Relaxed crystal structures

K2MnF4 (I4/mmm), relaxed in r2SCAN:
{"group": "I4/mmm", "cell": {"a": 4.157, "c": 13.198}, "sites": [["K", "4e", 0, 0, 0.3546], ["Mn", "2a", 0, 0, 0], ["F", "4c", 0, 0.5, 0], ["F", "4e", 0, 0, 0.1592]]}

Li2NiF4 (P4122), relaxed in r2SCAN:
{"group": "P4_122", "cell": {"a": 5.839, "c": 8.253}, "sites": [["Li", "4a", 0, 0.2283, 0], ["Ni", "4b", 0.5, 0.2392, 0], ["Li", "4c", 0.2477, 0.2477, 0.375], ["F", "8d", -0.0107, 0.748, 0.2582], ["F", "8d", 0.5177, 0.2529, 0.243]]}

Li2MnF4 (P1), relaxed in r2SCAN:
{"group": "P1", "cell": {"a": 6.027, "b": 6.045, "c": 8.288, "alpha": 89.3, "beta": 90.21, "gamma": 89.81}, "sites": [["Mn", "1a", 0.25, 0.25, 0.375], ["Mn", "1a", 0.4909, 0.2316, 0.9559], ["Mn", "1a", 0.5109, 0.7546, 0.5101], ["Mn", "1a", 0.763, 0.5112, 0.2235], ["Li", "1a", 0.1912, 0.5068, 0.7485], ["Li", "1a", -0.0029, 0.2256, -0.0318], ["Li", "1a", -0.0059, 0.7572, 0.4967], ["Li", "1a", 0.7719, -0.0063, 0.2306], ["Li", "1a", 0.1971, -0.0189, 0.7447], ["Li", "1a", 0.7442, 0.7519, 0.8586], ["Li", "1a", 0.7596, 0.239, 0.6138], ["Li", "1a", 0.2449, 0.743, 0.0985], ["F", "1a", 0.5204, 0.2444, 0.2299], ["F", "1a", 0.9857, 0.24, 0.225], ["F", "1a", 0.2373, 0.5282, 0.498], ["F", "1a", 0.2338, 0.9705, 0.5001], ["F", "1a", -0.0106, 0.747, 0.7263], ["F", "1a", 0.4654, 0.7464, 0.7502], ["F", "1a", 0.7485, 0.0061, -0.0044], ["F", "1a", 0.7479, 0.4752, -0.0222], ["F", "1a", 0.7547, 0.5052, 0.4782], ["F", "1a", 0.755, 0.9878, 0.4704], ["F", "1a", 0.0125, 0.2424, 0.7389], ["F", "1a", 0.4804, 0.2378, 0.7111], ["F", "1a", 0.2349, 0.006, 0.9788], ["F", "1a", 0.2394, 0.4698, 0.9844], ["F", "1a", 0.5076, 0.7469, 0.2446], ["F", "1a", 0.9957, 0.7536, 0.2436]]}

Li2CoF4 (P1), relaxed in r2SCAN:
{"group": "P1", "cell": {"a": 5.932, "b": 5.903, "c": 8.225, "alpha": 89.21, "beta": 89.89, "gamma": 90.09}, "sites": [["Co", "1a", 0.25, 0.25, 0.375], ["Co", "1a", 0.5018, 0.2396, 0.9777], ["Co", "1a", 0.5109, 0.7494, 0.5046], ["Co", "1a", 0.7644, 0.5053, 0.2372], ["Li", "1a", 0.2195, 0.4993, 0.7534], ["Li", "1a", 1.0052, 0.2296, 0.9729], ["Li", "1a", 0.9961, 0.7556, 0.5086], ["Li", "1a", 0.7769, 0.9864, 0.238], ["Li", "1a", 0.2282, 0.9894, 0.7519], ["Li", "1a", 0.758, 0.7533, 0.8606], ["Li", "1a", 0.76, 0.2365, 0.6274], ["Li", "1a", 0.2506, 0.7405, 0.1064], ["F", "1a", 0.5208, 0.2501, 0.238], ["F", "1a", 0.9888, 0.2441, 0.236], ["F", "1a", 0.2517, 0.5219, 0.498], ["F", "1a", 0.2499, 0.9768, 0.5], ["F", "1a", 1.0137, 0.7461, 0.7354], ["F", "1a", 0.486, 0.7445, 0.7412], ["F", "1a", 0.7499, 0.0091, 1.0028], ["F", "1a", 0.7563, 0.4767, 0.9957], ["F", "1a", 0.7592, 0.5069, 0.4844], ["F", "1a", 0.7538, 0.9838, 0.4799], ["F", "1a", 0.0199, 0.2425, 0.7448], ["F", "1a", 0.4845, 0.2411, 0.7374], ["F", "1a", 0.2512, 0.0086, 0.9893], ["F", "1a", 0.2529, 0.4682, 0.9927], ["F", "1a", 0.5169, 0.7414, 0.2529], ["F", "1a", 0.998, 0.7445, 0.2496]]}

Li2NiF4 (P2), relaxed in r2SCAN:
{"group": "P2", "cell": {"a": 5.112, "b": 14.33, "c": 5.099, "beta": 112.42}, "sites": [["Ni", "1a", 0, 0.002, 0], ["Ni", "1d", 0.5, 0.198, 0.5], ["Ni", "1c", 0.5, 0.2977, 0], ["Ni", "1c", 0.5, 0.5062, 0], ["Ni", "1a", 0, 0.6048, 0], ["Li", "1b", 0, 0.1043, 0.5], ["Li", "1c", 0.5, 0.0936, 0], ["Li", "1a", 0, 0.392, 0], ["Li", "1d", 0.5, 0.4113, 0.5], ["Li", "1b", 0, 0.7018, 0.5], ["Li", "1c", 0.5, 0.7109, 0], ["Li", "1a", 0, 0.8034, 0], ["Li", "1d", 0.5, 0.8039, 0.5], ["Li", "1b", 0, 0.9009, 0.5], ["Li", "1c", 0.5, 0.9009, 0], ["F", "2e", 0.2333, 0.0004, 0.7678], ["F", "2e", 0.2457, 0.1003, 0.2538], ["F", "2e", 0.2815, 0.193, 0.747], ["F", "2e", 0.282, 0.3041, 0.2489], ["F", "2e", 0.2689, 0.4019, 0.7686], ["F", "2e", 0.2516, 0.4994, 0.2187], ["F", "2e", 0.247, 0.6105, 0.7805], ["F", "2e", 0.234, 0.7083, 0.2396], ["F", "2e", 0.2564, 0.8042, 0.7446], ["F", "2e", 0.237, 0.898, 0.2367]]}

Li2NiF4 (P1), relaxed in r2SCAN:
{"group": "P1", "cell": {"a": 5.823, "b": 5.872, "c": 11.906, "alpha": 83.42, "beta": 96.33, "gamma": 119.59}, "sites": [["Ni", "1a", 0.5, 0, 0], ["Ni", "1a", 0.8988, 0.1074, 0.3969], ["Ni", "1a", 0.8987, 0.6018, 0.3972], ["Ni", "1a", 0.111, 0.9103, 0.606], ["Ni", "1a", 0.7937, 0.7001, 0.8104], ["Li", "1a", 0.0092, 0.48, 0.0099], ["Li", "1a", 0.4857, 0.4939, 0.0129], ["Li", "1a", 0.6911, 0.3081, 0.1887], ["Li", "1a", 0.401, 0.1095, 0.3879], ["Li", "1a", 0.2996, 0.6905, 0.804], ["Li", "1a", 0.2796, 0.2198, 0.814], ["Li", "1a", 0.0089, 0.9571, 0.1292], ["Li", "1a", 0.3907, 0.6409, 0.2459], ["Li", "1a", 0.4175, 0.5733, 0.5573], ["Li", "1a", 0.7692, 0.226, 0.665], ["F", "1a", 0.3631, 0.1518, 0.0967], ["F", "1a", 0.8302, 0.1497, 0.0966], ["F", "1a", 0.8307, 0.6167, 0.0942], ["F", "1a", 0.0467, 0.9476, 0.3082], ["F", "1a", 0.0411, 0.4461, 0.3049], ["F", "1a", 0.5634, 0.4468, 0.307], ["F", "1a", 0.5648, 0.9743, 0.3069], ["F", "1a", 0.3494, 0.663, 0.0922], ["F", "1a", 0.7697, 0.7673, 0.5002], ["F", "1a", 0.2356, 0.7621, 0.4975], ["F", "1a", 0.235, 0.2325, 0.4982], ["F", "1a", 0.4591, 0.5526, 0.7123], ["F", "1a", 0.428, 0.0387, 0.7042], ["F", "1a", 0.9554, 0.038, 0.7078], ["F", "1a", 0.9563, 0.578, 0.7046], ["F", "1a", 0.7575, 0.2622, 0.495], ["F", "1a", 0.1748, 0.3877, 0.9033], ["F", "1a", 0.6293, 0.8361, 0.9007], ["F", "1a", 0.6351, 0.3527, 0.9023], ["F", "1a", 0.1542, 0.8541, 0.8954]]}

Li2NiF4 (P1), relaxed in HSE06:
{"group": "P1", "cell": {"a": 5.858, "b": 5.913, "c": 12.001, "alpha": 83.41, "beta": 96.33, "gamma": 119.61}, "sites": [["Ni", "1a", 0.5, 0, 0], ["Ni", "1a", 0.8994, 0.1074, 0.3988], ["Ni", "1a", 0.8992, 0.6013, 0.3989], ["Ni", "1a", 0.1123, 0.9098, 0.6082], ["Ni", "1a", 0.7928, 0.6991, 0.8124], ["Li", "1a", 0.0127, 0.4791, 0.0136], ["Li", "1a", 0.4863, 0.4938, 0.0155], ["Li", "1a", 0.691, 0.3077, 0.1889], ["Li", "1a", 0.4016, 0.1104, 0.3871], ["Li", "1a", 0.3003, 0.691, 0.8056], ["Li", "1a", 0.2761, 0.2228, 0.8165], ["Li", "1a", 0.0089, 0.957, 0.1283], ["Li", "1a", 0.3917, 0.6418, 0.2474], ["Li", "1a", 0.4175, 0.5725, 0.56], ["Li", "1a", 0.7698, 0.2256, 0.6664], ["F", "1a", 0.3636, 0.151, 0.0967], ["F", "1a", 0.8299, 0.1493, 0.0962], ["F", "1a", 0.8322, 0.6161, 0.0959], ["F", "1a", 0.0472, 0.947, 0.3118], ["F", "1a", 0.0424, 0.4458, 0.3078], ["F", "1a", 0.5654, 0.4477, 0.3084], ["F", "1a", 0.5667, 0.9748, 0.3087], ["F", "1a", 0.3524, 0.6651, 0.0934], ["F", "1a", 0.7722, 0.768, 0.5017], ["F", "1a", 0.2325, 0.7587, 0.5002], ["F", "1a", 0.2328, 0.2303, 0.5008], ["F", "1a", 0.459, 0.5524, 0.7148], ["F", "1a", 0.4299, 0.0367, 0.7042], ["F", "1a", 0.9562, 0.0364, 0.7099], ["F", "1a", 0.9553, 0.5785, 0.7067], ["F", "1a", 0.7587, 0.2627, 0.4952], ["F", "1a", 0.1781, 0.3924, 0.9057], ["F", "1a", 0.6305, 0.8366, 0.9022], ["F", "1a", 0.634, 0.3532, 0.904], ["F", "1a", 0.1548, 0.8556, 0.8964]]}

Na2MnF4 (P-3), relaxed in r2SCAN:
{"group": "P-3", "cell": {"a": 5.658, "c": 10.236}, "sites": [["Mn", "1a", 0, 0, 0], ["Mn", "2d", "1/3", "2/3", 0.2446], ["Na", "2d", "2/3", "1/3", 0.0695], ["Na", "2c", 0, 0, 0.3033], ["Na", "2d", "1/3", "2/3", 0.5318], ["F", "6g", 0.2756, 0.3388, 0.1125], ["F", "6g", 0.3529, 0.9694, 0.362]]}

Li2FeF4 (P-1), relaxed in r2SCAN:
{"group": "P-1", "cell": {"a": 5.707, "b": 5.074, "c": 12.118, "alpha": 90.98, "beta": 89.28, "gamma": 90.12}, "sites": [["Fe", "1a", 0, 0, 0], ["Fe", "2i", 0.4844, 0.0193, 0.1994], ["Fe", "2i", 0.7802, 0.5104, 0.2064], ["Li", "2i", 0.2702, 0.5196, 0.0343], ["Li", "2i", 0.0158, 0.3232, 0.4025], ["Li", "2i", 0.5008, 0.3335, 0.4096], ["Li", "2i", 0.2446, 0.8201, 0.3994], ["Li", "2i", 0.7534, 0.8421, 0.4088], ["F", "2i", 0.0014, 0.3525, 0.0885], ["F", "2i", 0.5291, 0.3624, 0.1025], ["F", "2i", 0.2402, 0.8533, 0.097], ["F", "2i", 0.7365, 0.8428, 0.1061], ["F", "2i", -0.0101, 0.6487, 0.3192], ["F", "2i", 0.5139, 0.6813, 0.3091], ["F", "2i", 0.2705, 0.1515, 0.315], ["F", "2i", 0.7461, 0.1754, 0.3109], ["F", "1b", 0, 0, 0.5], ["F", "1f", 0.5, 0, 0.5], ["F", "2i", 0.2541, 0.5004, 0.4972]]}

Li2CoF4 (P-1), relaxed in r2SCAN:
{"group": "P-1", "cell": {"a": 5.704, "b": 5.068, "c": 11.868, "alpha": 90.31, "beta": 88.89, "gamma": 90.05}, "sites": [["Co", "1a", 0, 0, 0], ["Co", "2i", 0.4776, 0.0208, 0.1942], ["Co", "2i", 0.7894, 0.5166, 0.2013], ["Li", "2i", 0.2769, 0.5151, 0.0359], ["Li", "2i", 0.0175, 0.3294, 0.4004], ["Li", "2i", 0.4986, 0.331, 0.4081], ["Li", "2i", 0.2446, 0.8264, 0.3977], ["Li", "2i", 0.7577, 0.8406, 0.4068], ["F", "2i", 0.0089, 0.3401, 0.0901], ["F", "2i", 0.5357, 0.3504, 0.1007], ["F", "2i", 0.2383, 0.843, 0.1007], ["F", "2i", 0.7369, 0.8302, 0.0982], ["F", "2i", 0.9955, 0.6549, 0.3179], ["F", "2i", 0.5257, 0.694, 0.3008], ["F", "2i", 0.2677, 0.1575, 0.3147], ["F", "2i", 0.738, 0.1877, 0.301], ["F", "1b", 0, 0, 0.5], ["F", "1f", 0.5, 0, 0.5], ["F", "2i", 0.2562, 0.5036, 0.4983]]}

Na2MnF4 (P1), relaxed in r2SCAN:
{"group": "P1", "cell": {"a": 5.573, "b": 5.575, "c": 10.239, "alpha": 95.44, "beta": 79.26, "gamma": 119.73}, "sites": [["Mn", "1a", 0.003, 0, 0.992], ["Mn", "1a", 0.2499, 0.6682, 0.2484], ["Mn", "1a", 0.7464, 0.3338, 0.7691], ["Na", "1a", 0.9038, 0.006, 0.2798], ["Na", "1a", 0.6429, 0.3359, 0.0725], ["Na", "1a", 0.3981, 0.6669, 0.805], ["Na", "1a", 0.469, -0.0017, 0.5248], ["Na", "1a", 0.8238, 0.6748, 0.5204], ["Na", "1a", 0.1788, 0.3286, 0.5188], ["F", "1a", 0.2279, 0.3234, 0.1335], ["F", "1a", 0.6312, 0.953, 0.1342], ["F", "1a", 0.0032, 0.7292, 0.1347], ["F", "1a", 0.7286, 0.6466, 0.899], ["F", "1a", 0.3901, 0.0506, 0.898], ["F", "1a", 0.9849, 0.3048, 0.8989], ["F", "1a", 0.1948, 0.9717, 0.3875], ["F", "1a", 0.913, 0.3703, 0.388], ["F", "1a", 0.5106, 0.681, 0.3876], ["F", "1a", 0.7638, 0.0138, 0.6456], ["F", "1a", 0.1049, 0.6329, 0.6526], ["F", "1a", 0.4815, 0.3567, 0.6516]]}

Na2CrF4 (P21/c), relaxed in r2SCAN:
{"group": "P2_1/c", "cell": {"a": 3.363, "b": 9.334, "c": 5.643, "beta": 92.99}, "sites": [["Cr", "2a", 0, 0, 0], ["Na", "4e", 0.4858, 0.3177, 0.0793], ["F", "4e", 0.4266, 0.0491, 0.2416], ["F", "4e", -0.0086, 0.1955, 0.8688]]}

Na2MnF4 (Pbam), relaxed in r2SCAN:
{"group": "Pbam", "cell": {"a": 5.615, "b": 9.625, "c": 3.255}, "sites": [["Mn", "2a", 0, 0, 0], ["Na", "4h", 0.0682, 0.3184, 0.5], ["F", "4h", 0.2376, 0.0436, 0.5], ["F", "4g", 0.3588, 0.3015, 0]]}

Na2MnF4 (P4122), relaxed in r2SCAN:
{"group": "P4_122", "cell": {"a": 6.569, "c": 9.15}, "sites": [["Na", "4a", 0, 0.2474, 0], ["Mn", "4b", 0.5, 0.2463, 0], ["Na", "4c", 0.2504, 0.2504, 0.375], ["F", "8d", -0.0328, 0.7318, 0.2522], ["F", "8d", 0.5233, 0.2677, 0.2328]]}
